Relaxed structures: Pa-3 RuTe2(100) on Fm-3m BaSe(100)

1 cell of RuTe2(100) on 2 of BaSe(100), with [001] along [001]; the film is strained by +3.0% and +3.0% in the plane and −1.1% along its normal. The learned potential PET-MAD placed the film on the substrate, for up to three pairs of terminations. DFT then relaxed up to 6 Å on each side of the interface, with the rest of the substrate held and the rest of the film rigid, and the same atoms of each slab alone.

The interface (12 Ba, 14 Ru, 12 Se and 28 Te atoms), relaxed in r2SCAN+rVV10:
66
Lattice="4.6734 4.6734 0 -4.6734 4.6734 0 0 0 53.76" pbc="T T F"
Se 0.002 0.005 6.882
Ba -2.334 2.341 6.905
Ba 2.339 2.34 6.905
Se 0.002 4.679 6.882
Ba 0.003 0.005 10.134
Se -2.335 2.343 10.14
Se 2.338 2.343 10.14
Ba 0.003 4.679 10.134
Se 0 0 13.455
Ba -2.337 2.337 13.455
Ba 2.337 2.337 13.455
Se 0 4.673 13.455
Ba 0 0 16.76
Se -2.337 2.337 16.76
Se 2.337 2.337 16.76
Ba 0 4.673 16.76
Se -4.666 4.676 20.048
Ba -2.337 2.339 20.086
Ba 2.333 2.342 20.081
Se -0.003 4.687 20.053
Ba -0.008 4.652 23.318
Ba 4.639 4.674 23.306
Se -2.289 2.342 23.398
Se 2.326 2.396 23.381
Te -3.268 4.833 26.412
Te 0.091 6.145 26.409
Ru -2.32 2.504 27.199
Ru -2.236 7.095 27.201
Te 0.094 3.62 27.809
Te 3.552 4.836 27.808
Te -2.223 6.002 29.497
Te 1.26 7.194 29.495
Ru 0.111 0.179 30.251
Ru 0.11 4.856 30.251
Te -1.026 2.513 31.048
Te 2.441 3.716 31.049
Te -3.379 4.843 32.64
Te 0.101 6.039 32.644
Ru -2.231 2.512 33.43
Ru 2.441 2.508 33.431
Te 0.111 3.656 34.22
Te 3.589 4.847 34.219
Te -2.228 5.992 35.816
Te 1.253 7.186 35.815
Ru 0.105 0.173 36.605
Ru 0.107 4.847 36.605
Te -1.041 2.508 37.392
Te 2.437 3.7 37.394
Te -3.379 4.843 38.987
Te 0.101 6.039 38.991
Ru -2.231 2.512 39.777
Ru 2.441 2.508 39.778
Te 0.111 3.656 40.567
Te 3.589 4.847 40.566
Te -2.228 5.992 42.163
Te 1.253 7.186 42.162
Ru 0.102 0.176 42.947
Ru 0.11 4.84 42.949
Te -1.01 2.51 43.698
Te 2.444 3.732 43.696
Te -3.349 4.861 45.433
Te 0.123 6.067 45.436
Ru -2.108 2.499 45.972
Ru 2.434 2.629 45.969
Te 0.119 3.566 46.858
Te 3.5 4.858 46.86

The strained slab of Pa-3 RuTe2(100) alone (14 Ru and 28 Te atoms), relaxed in r2SCAN+rVV10:
42
Lattice="4.6734 4.6734 0 -4.6734 4.6734 0 0 0 33.6" pbc="T T F"
Te -3.229 4.885 6.558
Te 0.136 6.194 6.559
Ru -2.302 2.556 7.43
Ru -2.193 7.121 7.429
Te 0.127 3.665 7.994
Te 3.589 4.877 7.993
Te -2.213 6.003 9.689
Te 1.253 7.21 9.69
Ru 0.122 0.195 10.434
Ru 0.119 4.872 10.436
Te -1.02 2.526 11.24
Te 2.449 3.729 11.24
Te -3.37 4.86 12.835
Te 0.111 6.056 12.839
Ru -2.221 2.53 13.625
Ru 2.45 2.525 13.626
Te 0.12 3.674 14.415
Te 3.599 4.865 14.414
Te -2.218 6.01 16.011
Te 1.263 7.203 16.009
Ru 0.115 0.191 16.8
Ru 0.117 4.864 16.8
Te -1.031 2.526 17.587
Te 2.447 3.718 17.589
Te -3.37 4.86 19.182
Te 0.111 6.056 19.186
Ru -2.221 2.53 19.972
Ru 2.45 2.525 19.973
Te 0.12 3.674 20.762
Te 3.599 4.865 20.761
Te -2.218 6.01 22.358
Te 1.263 7.203 22.357
Ru 0.111 0.193 23.142
Ru 0.12 4.857 23.144
Te -1 2.527 23.893
Te 2.454 3.749 23.891
Te -3.339 4.878 25.628
Te 0.133 6.084 25.631
Ru -2.099 2.516 26.167
Ru 2.444 2.646 26.164
Te 0.129 3.583 27.053
Te 3.509 4.875 27.055
